Relaxed surfaces of CrB2 (P63/mmc)

Miller indices refer to the conventional cell with roughly a = 2.9 Å, c = 12.7 Å. A slab's termination, or an adsorbate's site, needn't be the most stable one. Unless it was free, the lattice is the bulk crystal's, which may come from another functional.

A (10-12) slab (48 B and 24 Cr atoms), relaxed in r2SCAN:
72
Lattice="2.9021 0 0 0 13.6942 0 0 0 28.0622" pbc="T T F"
Cr 0 4.897 7.365
B 1.451 6.439 7.367
B 0 6.95 7.919
B 1.451 10.479 7.946
Cr 0 11.988 8.082
B 1.451 13.507 8.112
B 0 2.876 8.268
B 1.451 3.662 8.358
Cr 1.451 8.372 8.547
B 0 9.955 8.576
B 0 0.336 8.678
Cr 1.451 1.739 9.282
Cr 1.451 5.71 9.515
B 0 7.298 9.708
B 0 11.162 10.022
B 1.451 3.76 10.233
Cr 1.451 12.812 10.273
B 0 0.683 10.476
B 1.451 7.598 10.522
B 0 4.634 10.781
Cr 0 9.214 10.82
B 1.451 10.866 11.036
B 1.451 1.026 11.283
Cr 0 2.673 11.539
Cr 0 6.583 11.83
B 1.451 8.202 12.094
B 1.451 12.071 12.351
Cr 0 0.036 12.591
B 0 4.637 12.578
B 1.451 1.657 12.842
B 0 8.514 12.871
B 1.451 5.536 13.135
Cr 1.451 10.141 13.135
B 0 11.794 13.37
B 0 1.97 13.624
Cr 1.451 3.591 13.888
Cr 1.451 7.505 14.174
B 0 9.127 14.437
B 0 12.998 14.691
Cr 1.451 0.956 14.926
B 1.451 5.561 14.927
B 0 2.583 15.19
B 1.451 9.44 15.219
B 0 6.46 15.484
Cr 0 11.061 15.47
B 1.451 12.721 15.71
B 1.451 2.895 15.968
Cr 0 4.514 16.231
Cr 0 8.424 16.522
B 1.451 10.071 16.778
B 1.451 0.231 17.026
Cr 0 1.883 17.242
B 0 6.462 17.28
B 1.451 3.499 17.539
B 0 10.413 17.586
B 1.451 7.337 17.828
Cr 1.451 11.979 17.788
B 0 13.629 18.04
B 0 3.799 18.354
Cr 1.451 5.386 18.547
Cr 1.451 9.358 18.779
B 0 10.761 19.383
B 0 1.142 19.485
Cr 1.451 2.725 19.514
B 1.451 7.435 19.703
B 0 8.221 19.794
B 1.451 11.284 19.949
Cr 0 12.803 19.979
B 1.451 0.617 20.115
B 0 4.147 20.143
B 1.451 4.658 20.694
Cr 0 6.2 20.696

A (10-13) slab (80 B and 40 Cr atoms), relaxed in r2SCAN:
120
Lattice="5.8092 0 0 -1.4599 14.8016 0 0 0 24.6989" pbc="T T F"
B -0.003 8.163 7.412
B 2.902 8.163 7.412
Cr 1.439 9.698 7.585
Cr 4.343 9.698 7.585
B -0.007 11.233 7.713
B 2.898 11.233 7.713
B 1.448 0.559 7.758
B 4.352 0.558 7.758
Cr -0.004 2.127 7.946
Cr 2.901 2.128 7.946
B 1.452 7.588 7.921
B 4.357 7.588 7.921
B 2.902 0.006 8.25
B 5.807 0.006 8.25
B 1.451 4.303 8.153
B 4.355 4.301 8.153
Cr -0.002 5.988 8.274
Cr 2.903 5.988 8.274
B 1.445 11.661 8.391
B 4.349 11.66 8.391
Cr -0.017 13.259 8.618
Cr 2.888 13.259 8.618
B -0.001 3.973 9.014
B 2.904 3.973 9.014
B 1.452 2.992 9.358
B 4.357 2.992 9.359
B 1.455 6.956 9.596
B 4.36 6.956 9.597
Cr 0.001 8.56 9.635
Cr 2.905 8.56 9.635
B 1.454 10.233 9.66
B 4.358 10.233 9.66
B 1.45 14.134 9.935
B 4.354 14.134 9.935
Cr 1.46 0.937 10.012
Cr 4.365 0.937 10.012
Cr 1.454 4.878 10.384
Cr 4.359 4.878 10.384
B 0.004 6.542 10.381
B 2.908 6.542 10.381
B -0.001 10.364 10.696
B 2.903 10.364 10.696
Cr 1.451 12.052 10.719
Cr 4.355 12.052 10.719
B 0 13.698 10.697
B 2.904 13.698 10.697
B 1.457 2.737 11.104
B 4.362 2.737 11.104
B 0.006 1.78 11.463
B 2.91 1.78 11.463
B 0.005 5.669 11.824
B 2.91 5.669 11.824
Cr 1.459 7.307 11.81
Cr 4.364 7.307 11.81
B 0.005 8.978 11.822
B 2.91 8.978 11.822
B 0.001 12.836 12.144
B 2.906 12.836 12.144
Cr 1.456 14.498 12.142
Cr 4.361 14.498 12.142
Cr 0.003 3.577 12.557
Cr 2.908 3.577 12.557
B 1.459 5.239 12.555
B 4.363 5.239 12.555
B 1.455 9.097 12.877
B 4.359 9.097 12.877
Cr 0.001 10.767 12.889
Cr 2.905 10.767 12.889
B 1.455 12.406 12.875
B 4.359 12.406 12.875
B 0.009 1.493 13.236
B 2.914 1.493 13.236
B 1.463 0.536 13.594
B 4.367 0.536 13.595
B 1.46 4.377 14.002
B 4.365 4.377 14.002
Cr 0.009 6.022 13.979
Cr 2.914 6.022 13.979
B 1.461 7.711 14.003
B 4.366 7.711 14.003
B 1.456 11.533 14.318
B 4.361 11.533 14.318
Cr 0.005 13.196 14.315
Cr 2.91 13.196 14.315
Cr 1.46 2.336 14.687
Cr 4.364 2.336 14.687
B 0.01 3.941 14.764
B 2.915 3.941 14.764
B 0.006 7.842 15.039
B 2.911 7.842 15.039
Cr 1.459 9.515 15.064
Cr 4.364 9.515 15.064
B 0.005 11.118 15.102
B 2.91 11.118 15.102
B 1.467 0.281 15.34
B 4.372 0.281 15.341
B 1.461 14.102 15.685
B 4.365 14.102 15.685
Cr 1.477 4.815 16.081
Cr 4.381 4.815 16.08
B 0.015 6.414 16.308
B 2.92 6.414 16.308
B 0.018 3.267 16.449
B 2.922 3.267 16.449
Cr 1.462 12.087 16.425
Cr 4.366 12.087 16.425
B 0.009 13.773 16.546
B 2.914 13.772 16.545
Cr 0.02 1.146 16.753
Cr 2.923 1.145 16.753
B 0.008 10.487 16.777
B 2.912 10.487 16.777
B 1.472 2.715 16.941
B 4.377 2.714 16.941
B 1.467 6.842 16.986
B 4.372 6.842 16.986
Cr 0.021 8.376 17.113
Cr 2.926 8.376 17.113
B 1.463 9.912 17.287
B 4.367 9.912 17.287

A (10-10) slab (48 B and 24 Cr atoms), relaxed in r2SCAN:
72
Lattice="2.9021 0 0 0 12.7361 0 0 0 31.0535" pbc="T T F"
B 1.451 3.184 7.33
B 0 3.184 7.879
Cr 1.451 1.808 8.948
Cr 1.451 4.56 8.948
B 1.451 6.701 9.12
B 1.451 12.403 9.12
B 0 0.355 9.529
B 0 6.013 9.529
B 0 3.184 9.662
Cr 0 8.095 9.76
Cr 0 11.009 9.76
B 1.451 9.552 10.361
B 1.451 3.184 10.532
B 0 6.661 11.332
B 0 9.552 11.285
B 0 12.443 11.332
Cr 0 1.784 11.387
Cr 0 4.584 11.387
B 1.451 0.33 12.177
B 1.451 3.184 12.21
B 1.451 6.038 12.177
Cr 1.451 8.139 12.154
Cr 1.451 10.965 12.154
B 0 3.184 13.042
B 0 9.552 12.975
B 1.451 6.684 13.845
B 1.451 9.552 13.822
B 1.451 12.42 13.845
Cr 1.451 1.768 13.879
Cr 1.451 4.6 13.879
B 0 0.318 14.692
B 0 3.184 14.719
B 0 6.05 14.692
Cr 0 8.136 14.666
Cr 0 10.968 14.666
B 1.451 9.552 15.499
B 1.451 3.184 15.555
B 0 9.552 16.335
Cr 0 1.769 16.388
Cr 0 4.6 16.388
B 0 6.686 16.362
B 0 12.418 16.362
B 1.451 0.316 17.209
B 1.451 3.184 17.232
B 1.451 6.052 17.209
Cr 1.451 8.136 17.175
Cr 1.451 10.968 17.175
B 0 9.552 18.012
B 0 3.184 18.079
B 1.451 9.552 18.844
Cr 1.451 1.771 18.9
Cr 1.451 4.597 18.9
B 1.451 6.698 18.877
B 1.451 12.406 18.877
B 0 0.293 19.722
B 0 6.075 19.722
Cr 0 8.151 19.667
Cr 0 10.953 19.667
B 0 3.184 19.768
B 1.451 9.552 20.522
B 1.451 3.184 20.694
Cr 0 1.727 21.295
Cr 0 4.641 21.295
B 0 9.552 21.391
B 0 6.723 21.526
B 0 12.381 21.526
B 1.451 0.333 21.935
B 1.451 6.035 21.935
Cr 1.451 8.176 22.105
Cr 1.451 10.928 22.105
B 0 9.552 23.174
B 1.451 9.552 23.723

A (10-11) slab (80 B and 40 Cr atoms), relaxed in r2SCAN with the first 46 atoms held:
120
Lattice="5.8092 0 0 1.4498 12.9818 0 0 0 26.7493" pbc="T T F"
Cr 1.456 7.173 11.114
Cr 4.361 7.173 11.114
B 2.908 11.534 11.121
B 5.813 11.534 11.121
Cr 1.458 0.601 11.525
Cr 4.363 0.601 11.525
Cr 1.456 9.947 11.662
Cr 4.361 9.947 11.662
Cr 1.458 3.375 12.073
Cr 4.363 3.375 12.073
B 1.456 11.995 12.066
B 4.361 11.995 12.066
B 2.91 8.398 12.21
B 5.814 8.398 12.21
B 1.458 5.423 12.477
B 4.363 5.423 12.477
B 2.911 1.826 12.621
B 5.815 1.826 12.621
B 1.459 8.235 13.032
B 4.363 8.235 13.032
B 2.911 4.637 13.176
B 5.816 4.637 13.176
B 1.46 1.663 13.443
B 4.364 1.663 13.443
Cr 2.911 6.686 13.58
Cr 5.816 6.686 13.58
B 1.458 11.047 13.587
B 4.363 11.047 13.587
Cr 2.913 0.114 13.992
Cr 5.818 0.114 13.992
Cr 2.911 9.46 14.128
Cr 5.816 9.46 14.128
Cr 2.913 2.888 14.539
Cr 5.818 2.888 14.539
B 2.911 11.509 14.532
B 5.816 11.509 14.532
B 1.46 7.911 14.676
B 4.365 7.911 14.676
B 2.913 4.937 14.944
B 5.818 4.937 14.944
B 1.461 1.339 15.087
B 4.366 1.339 15.087
B 2.914 7.748 15.499
B 5.818 7.748 15.499
B 1.461 4.15 15.642
B 4.366 4.15 15.642
Cr 1.446 4.27 7.379
Cr 4.351 4.27 7.379
B 2.906 2.724 7.664
B 5.811 2.724 7.664
B 1.453 6.41 7.878
B 4.357 6.41 7.878
B 2.904 5.676 8.129
B 5.808 5.676 8.129
B 1.456 9.191 8.097
B 4.361 9.191 8.097
B 1.457 2.36 8.298
B 4.362 2.36 8.298
Cr 2.904 7.733 8.691
Cr 5.808 7.733 8.691
B 1.458 11.858 8.924
B 4.362 11.858 8.924
Cr 2.908 1.041 9.156
Cr 5.813 1.041 9.156
Cr 2.903 10.355 9.214
Cr 5.808 10.355 9.214
B 2.909 12.454 9.472
B 5.814 12.454 9.472
Cr 2.911 3.835 9.64
Cr 5.815 3.835 9.64
B 1.453 8.882 9.753
B 4.358 8.882 9.753
B 2.907 5.892 10.006
B 5.811 5.892 10.006
B 1.459 2.305 10.118
B 4.364 2.305 10.118
B 2.908 8.715 10.585
B 5.812 8.715 10.585
B 1.453 5.119 10.693
B 4.358 5.119 10.693
B 2.912 2.154 10.973
B 5.816 2.154 10.973
B 2.914 1.136 15.953
B 5.819 1.136 15.953
Cr 1.462 6.208 16.03
Cr 4.367 6.208 16.03
B 2.911 10.562 16.051
B 5.816 10.562 16.051
Cr 2.91 12.617 16.438
Cr 5.814 12.617 16.438
Cr 1.461 8.969 16.565
Cr 4.365 8.969 16.565
Cr 1.463 2.384 16.937
Cr 4.367 2.384 16.937
B 1.458 11.022 16.988
B 4.362 11.022 16.988
B 2.913 7.435 17.122
B 5.818 7.435 17.122
B 1.464 4.416 17.545
B 4.369 4.416 17.545
B 2.916 1.11 17.789
B 5.82 1.11 17.789
B 2.916 3.646 17.77
B 5.821 3.646 17.77
B 1.461 7.275 17.944
B 4.366 7.275 17.944
B 1.465 0.707 18.442
B 4.369 0.707 18.442
Cr 2.919 5.769 18.48
Cr 5.824 5.769 18.48
B 1.464 10.077 18.651
B 4.369 10.077 18.651
Cr 1.47 12.185 18.78
Cr 4.375 12.185 18.78
Cr 2.92 8.46 19.009
Cr 5.824 8.46 19.009
B 2.914 10.708 19.16
B 5.819 10.708 19.16
B 1.476 6.945 19.616
B 4.381 6.945 19.616
